Relaxed point defects in Li2Pb2S3 (R-3m)

Each is one defect in a periodic cell, named by the atoms that it adds and removes. Nearby atoms may have rearranged, and its site needn't be the most stable one. Unless it was free, the lattice is the bulk crystal's, which may come from another functional.

One S vacancy (Li18Pb18S26), relaxed in HSE06+D3(BJ):
62
Lattice="-2.0362 5.878 -10.1679 -4.0724 4.7024 10.1679 12.2171 0 0" pbc="T T T"
S 1.98 5.862 -10.131
S 4.074 7.042 -6.652
S 8.121 7.047 -6.64
S -0.006 7.05 -6.647
Li -2.048 5.871 -5.892
Li 2.026 5.869 -5.929
Li 6.112 5.87 -5.886
Li 2.041 3.52 -4.282
Li -0.002 7.053 -4.255
Li 6.115 3.53 -4.23
Li 10.175 3.498 -4.228
Li 4.085 7.058 -4.239
Li 8.116 7.063 -4.228
S 4.054 2.341 -3.524
S 0.018 2.369 -3.528
S -2.04 5.876 -3.491
S 2.046 5.871 -3.516
S 8.16 2.34 -3.442
S 6.107 5.897 -3.442
Pb 0.009 4.703 -1.758
Pb -2.032 8.236 -1.758
Pb 2.048 8.236 -1.772
Pb 1.966 1.135 -1.693
Pb 10.3 1.119 -1.673
Pb 6.105 1.176 -1.734
Pb 4.071 4.699 -1.734
Pb 8.146 4.703 -1.717
Pb 6.119 8.361 -1.673
S -2.008 3.478 0
S 1.994 3.487 0.037
S 6.097 3.52 -0.002
S -4.101 7.103 0
S 0.012 7.06 0.002
S 4.114 7.094 -0.037
Pb -0.01 2.219 1.673
Pb -2.038 5.877 1.717
Pb 2.038 5.882 1.734
Pb 0.004 9.404 1.734
Pb 4.142 9.445 1.693
Pb -4.192 9.462 1.673
Pb 4.06 2.344 1.772
Pb 8.14 2.344 1.758
Pb 6.1 5.878 1.758
S 0.002 4.683 3.442
S -2.052 8.24 3.442
S 4.063 4.71 3.516
S 8.148 4.705 3.491
S 2.054 8.24 3.524
S 6.091 8.212 3.528
Li -2.008 3.517 4.228
Li 2.023 3.522 4.239
Li -0.006 7.05 4.23
Li -4.066 7.083 4.228
Li 6.11 3.528 4.255
Li 4.067 7.06 4.282
Li -0.003 4.71 5.886
Li 4.083 4.711 5.929
Li 8.157 4.709 5.892
S -2.012 3.534 6.64
S 6.114 3.53 6.647
S 2.034 3.539 6.652
S 4.128 4.719 10.131
